Relaxed surfaces of Bi2In3O5F5 (P-1)

Miller indices refer to the conventional cell with roughly a = 5.6 Å, b = 5.5 Å, c = 13.7 Å, alpha = 86.5°, beta = 102.0°, gamma = 84.5°. A slab's termination, or an adsorbate's site, needn't be the most stable one. Unless it was free, the lattice is the bulk crystal's, which may come from another functional.

A (100) slab (8 Bi, 20 F, 12 In and 20 O atoms), relaxed in r2SCAN with the first 23 atoms held:
60
Lattice="5.5175 0 0 -0.779 13.6788 0 0 0 26.7751" pbc="T T F"
Bi 4.22 3.445 11.261
O 2.721 10.099 11.419
In 1.657 0.829 11.653
O -0.049 10.316 11.689
O 0.05 7.542 12.041
F 0.749 4.84 12.212
Bi 3.851 11.792 12.417
F 3.573 5.385 12.714
F 2.654 2.266 12.82
In 1.266 9.196 12.893
F -0.041 2.428 13.318
F 2.924 8.013 13.388
F 0.371 13.599 13.457
In 4.582 6.83 13.883
F 3.973 0.082 13.955
F 2.275 10.642 14.061
Bi 1.997 4.235 14.358
F -0.419 11.187 14.563
O 0.28 8.485 14.734
In 4.97 1.519 15.122
O 0.38 5.711 15.086
O 3.127 5.927 15.356
Bi 1.628 12.582 15.514
F 3.22 4.223 7.369
F 0.036 0.984 8.065
F 1.841 6.565 8.434
F 2.343 12.842 8.522
In 3.694 5.679 8.688
Bi 1.424 2.989 8.88
F 4.634 10.167 9.204
O 4.857 7.175 9.426
In 4.415 0.326 9.617
O -0.234 4.44 9.555
Bi 1.097 11.355 10.021
O 3.003 1.837 10.116
O 2.473 4.545 10.085
In 0.914 6.142 10.442
O 0.282 1.955 10.551
In 4.224 8.71 10.677
O -0.443 12.853 10.722
F 2.479 7.478 10.86
O 2.273 12.91 11.217
O 3.562 3.078 15.644
O 0.744 3.107 16.144
In 1.583 7.246 16.104
O 0.806 0.309 16.241
In -0.551 9.866 16.158
O 3.641 0.432 16.705
F 3.345 8.53 16.698
Bi 4.752 4.642 16.764
O 3.459 11.28 16.824
In 2.256 2.008 17.181
O 0.633 11.532 17.263
O 0.761 8.735 17.398
F 1.248 5.809 17.604
Bi 4.497 12.991 17.884
In 2.104 10.129 17.984
F 3.531 3.132 18.332
F 1.241 1.113 18.733
F 3.025 10.678 19.63

A (10-1) slab (16 Bi, 40 F, 24 In and 40 O atoms), relaxed in r2SCAN with the first 38 atoms held:
120
Lattice="11.0349 0 0 -1.3338 13.6546 0 0 0 25.4478" pbc="T T F"
O 2.572 3.563 10.942
O 8.089 3.563 10.942
In 0.323 12.908 10.997
In 5.84 12.908 10.997
O -0.274 6.155 11.4
O 5.243 6.155 11.4
F 1.721 8.4 11.649
F 7.238 8.4 11.649
Bi 4.22 1.806 11.689
Bi 9.738 1.806 11.689
In 1.018 4.538 12.14
In 6.535 4.538 12.14
F 4.544 8.698 12.328
F 10.062 8.698 12.328
F -0.184 11.351 12.284
F 5.334 11.351 12.284
F 2.654 0.1 12.643
F 8.172 0.1 12.643
F 2.647 5.7 12.724
F 8.164 5.7 12.724
F 2.639 11.299 12.805
F 8.157 11.299 12.805
F 0.749 2.702 13.12
F 6.267 2.702 13.12
F 5.477 0.049 13.164
F 10.994 0.049 13.164
In 4.276 6.861 13.308
In 9.793 6.861 13.308
F 3.573 2.999 13.799
F 9.09 2.999 13.799
Bi 1.073 9.593 13.759
Bi 6.59 9.593 13.759
O 0.05 5.245 14.048
O 5.568 5.245 14.048
O 2.721 7.837 14.506
O 8.239 7.837 14.506
In 3.637 12.146 14.451
In 9.154 12.146 14.451
F 8.834 8.498 6.384
F 7.757 12.2 7.46
F 2.198 12.262 7.483
F 0.3 0.597 7.745
F 5.979 0.442 7.764
In 9.023 7.768 8.194
F 4.761 3.164 8.334
F 10.419 3.338 8.264
F 7.889 4.376 8.34
Bi 0.561 10.683 8.324
Bi 6.195 10.678 8.337
F 2.329 4.502 8.362
In 3.439 7.627 8.451
O 4.909 6.305 8.61
O -0.613 6.366 8.656
O 1.862 8.805 8.735
O 7.492 9.019 9.022
In 3.191 13.335 8.954
In 8.67 13.328 8.971
Bi 1.267 2.524 9.205
Bi 6.833 2.495 9.24
O 4.775 9.04 9.357
O -0.705 9.097 9.369
O -1.016 11.781 9.577
O 4.495 11.761 9.628
In 3.972 4.689 9.7
In 9.495 4.764 9.69
F 7.957 6.513 9.761
O 3.051 0.668 10.03
O 8.546 0.745 10.015
F 2.496 6.475 10.019
O 1.636 11.422 9.983
O 7.192 11.579 9.972
In 0.558 7.497 10.082
In 6.112 7.507 10.095
O 0.259 0.766 10.466
O 5.785 0.762 10.485
O -0.145 3.457 10.694
O 5.391 3.458 10.709
Bi 8.862 10.155 10.732
Bi 3.386 10.217 10.783
Bi 1.949 1.244 14.716
Bi 7.425 1.183 14.665
O 5.42 7.941 14.739
O -0.08 7.942 14.754
O -0.483 10.634 14.982
O 5.026 10.637 14.963
In 4.699 3.893 15.353
In 10.253 3.903 15.366
F 8.315 4.924 15.428
O 2.264 10.654 15.433
O 7.759 10.731 15.418
O 2.285 13.475 15.476
O 7.841 13.632 15.465
F 2.854 4.886 15.687
In 6.839 6.711 15.748
In 1.315 6.635 15.757
O 4.982 13.294 15.819
O -0.542 13.273 15.871
O 0.481 2.302 16.079
O 6.036 2.359 16.091
Bi 3.977 8.905 16.208
Bi 9.543 8.875 16.242
O 3.319 2.38 16.425
In 0.807 11.726 16.477
In 6.286 11.719 16.494
O 8.949 2.595 16.712
O 0.389 5.033 16.792
O 5.901 5.094 16.837
In 7.372 3.773 16.996
Bi 4.616 0.721 17.111
Bi 10.25 0.716 17.124
F 8.482 6.898 17.086
F 2.922 7.023 17.108
F 6.05 8.235 17.114
F 0.392 8.061 17.184
In 1.788 3.632 17.254
F -0.524 10.802 17.703
F 4.832 10.957 17.683
F 7.279 12.792 17.964
F 1.72 12.854 17.988
F 1.976 2.902 19.064

A (-113) slab (16 Bi, 40 F, 24 In and 40 O atoms), relaxed in r2SCAN with the first 52 atoms held:
120
Lattice="8.266 0 0 3.0021 15.9013 0 0 0 26.5342" pbc="T T F"
F 0.305 0.748 10.988
In 2.879 8.496 11.339
F 6.939 10.431 11.282
Bi 9.193 11.632 11.338
In 7.446 15.006 11.299
Bi 2.449 2.2 11.364
F 7.661 6.938 11.432
In 6.234 8.457 11.39
Bi 6.128 2.245 11.525
In 4.176 5.38 11.525
In 9.087 5.42 11.474
Bi 4.607 11.677 11.499
F 8.383 3.446 11.582
In 10.878 14.773 11.565
F 6.75 13.129 11.876
O 4.485 9.521 12.235
F 5.734 15.775 12.248
O 6.077 0.058 12.276
O 2.483 6.569 12.338
F 9.424 9.276 12.288
O 2.749 12.642 12.378
O 4.396 3.347 12.484
F 5.554 5.926 13.006
O 6.713 8.505 13.528
O 3.096 15.112 13.634
F 1.685 2.577 13.725
O 8.626 5.283 13.675
O 5.031 11.794 13.736
O 6.623 2.331 13.777
F 8.376 11.979 13.764
F 7.361 14.625 14.137
F 2.726 8.407 14.431
In 3.233 12.981 14.448
Bi 6.502 0.176 14.513
In 2.022 6.433 14.539
In 6.933 6.472 14.488
Bi 4.98 9.608 14.487
In 4.874 3.395 14.623
F 3.448 4.914 14.581
Bi 8.66 9.652 14.648
Bi 1.915 0.22 14.674
F 4.17 1.421 14.731
In 8.229 3.356 14.674
In 6.665 12.748 14.714
F 2.537 11.105 15.024
F 5.211 7.252 15.437
O 8.538 7.497 15.384
F 9.788 13.751 15.397
O 4.866 13.935 15.425
O 6.536 4.545 15.487
O 6.802 10.618 15.527
O 8.449 1.323 15.633
F 1.427 6.332 7.092
F 8.233 15.886 7.305
O 8.519 3.144 7.395
O 6.921 12.542 7.445
O 6.642 6.428 7.533
F 2.772 11.963 7.454
O 8.729 9.355 7.554
O 5.081 15.863 7.552
F 4.254 2.804 7.687
F 3.735 8.883 7.862
Bi 5.151 13.763 8.135
Bi 6.796 4.287 8.17
F 4.022 5.704 8.233
In 0.416 1.192 8.257
Bi 2.042 4.269 8.268
In 8.357 7.397 8.255
In 7.125 10.583 8.344
Bi 8.705 13.681 8.26
In 3.767 0.93 8.409
In 2.147 10.265 8.363
In 5.082 7.412 8.505
F 10.825 15.249 8.5
F 6.854 1.93 9.094
F 5.231 11.162 9.05
O 2.037 2.131 9.199
O 6.665 8.652 9.232
O 8.776 11.578 9.169
O 6.869 14.564 9.24
O 8.487 5.277 9.29
F 1.664 7.821 9.695
F 5.802 4.602 10.327
O 2.7 10.46 10.382
F 4.218 13.981 10.361
O 4.309 1.191 10.467
O 9.232 13.854 10.536
O 2.551 4.411 10.568
O 4.579 7.298 10.573
F 1.3 4.129 16.125
O 4.335 3.254 16.667
O 2.573 6.599 16.663
O 7.239 13.165 16.74
O 2.47 0.283 16.847
O 9.063 9.74 16.786
F 5.856 0.619 16.872
F 4.267 9.988 16.86
F 3.225 12.532 17.349
In 7.342 10.921 17.608
In 0.772 1.51 17.654
In 5.958 4.269 17.662
In 2.719 4.416 17.722
F 6.975 6.084 17.743
Bi 9.046 7.554 17.738
In 2.434 10.662 17.716
In 4.099 1.365 17.846
F 7.698 3.11 17.848
Bi 4.3 7.504 17.752
Bi 8.969 13.99 17.835
Bi 5.455 14.123 17.759
F 6.872 9.047 18.32
O 4.38 5.465 18.442
O 2.359 2.495 18.485
O 9.038 11.895 18.451
F 3.129 15.674 18.48
O 2.586 8.68 18.55
O 7.25 15.147 18.6
F 5.855 11.859 18.675
F 1.369 5.542 18.839
F 5.361 2.618 19.003

A (10-2) slab (12 Bi, 30 F, 18 In and 30 O atoms), relaxed in r2SCAN with the first 35 atoms held:
90
Lattice="5.5175 0 0 -1.8885 15.7701 0 0 0 28.6641" pbc="T T F"
Bi 3.296 8.304 11.473
F 2.647 3.429 11.92
F 1.721 6.334 11.854
F 3.573 0.523 11.987
Bi 0.108 14.324 12.368
O 1.669 12.599 12.464
F 4.544 6.377 12.594
In 0.323 10.787 12.813
O -1.085 12.384 12.769
In 4.276 4.314 12.872
O 0.05 2.541 13.003
F -0.184 8.879 13.477
In 4.582 0.749 13.832
F 2.639 8.649 13.947
O -1.509 14.878 13.918
Bi 1.073 6.717 14.247
F 2.924 1.943 14.299
O 2.721 4.811 14.335
O 1.238 14.846 14.262
Bi 2.887 12.939 14.35
O -0.049 4.779 14.68
F 1.32 11.008 14.651
In 1.266 3.138 14.766
F 4.143 10.778 15.121
O 0.28 1.346 15.594
In -0.316 15.343 15.725
O -0.473 7.272 15.829
In 3.637 8.87 15.785
F -0.585 13.28 16.004
O 2.29 7.057 16.134
Bi 3.851 5.333 16.23
F 2.275 3.363 16.611
F 3.201 0.458 16.677
F 2.239 13.322 16.744
Bi 0.663 11.353 17.125
F 3.012 7.905 6.705
F 3.393 3 7.149
Bi 1.538 1.529 7.666
O 0.995 15.617 7.896
F -0.21 12.007 7.97
O -1.604 15.402 8.049
In 3.456 6.942 8.337
O -0.653 5.458 8.414
In -0.232 13.935 8.419
In 3.968 3.675 9.062
F 2.244 5.143 9.123
F 2.42 11.238 9.14
O -0.199 2.052 9.196
Bi 0.613 9.728 9.449
Bi 4.328 0.1 9.528
O 2.459 2.198 9.511
O 1.978 7.822 9.612
O -0.734 7.808 9.851
F 1.171 13.635 9.934
In 0.544 6.099 10.095
F -1.562 13.513 10.132
O -0.308 4.29 10.877
In 0.966 2.519 11.038
O -0.982 10.269 11.01
In 3.052 11.822 11.048
F 0.807 0.412 11.167
O 1.69 10.006 11.323
O 2.244 9.622 17.209
F 5.04 3.398 17.31
In 0.935 7.868 17.604
O -0.569 9.37 17.576
In 4.844 1.313 17.665
O -1.254 15.367 17.685
F 0.021 6.085 18.363
F 2.86 5.885 18.54
O -0.948 11.841 18.566
In 3.341 13.557 18.586
O 1.85 11.842 18.972
O 3.298 1.824 19.11
Bi 1.549 3.704 19.103
Bi 3.43 10 19.215
F 1.791 14.849 19.172
O 0.477 1.77 19.457
F 1.605 8.265 19.485
In 1.874 0.163 19.582
In 4.213 5.721 20.136
O -0.851 14.125 20.141
In 0.364 12.475 20.419
O 0.026 4.228 20.535
F 4.241 7.661 20.48
O 2.94 4.102 20.74
Bi 4.269 2.39 20.982
F -0.622 10.771 20.989
F 2.419 0.936 21.459
F 1.815 12.859 21.686
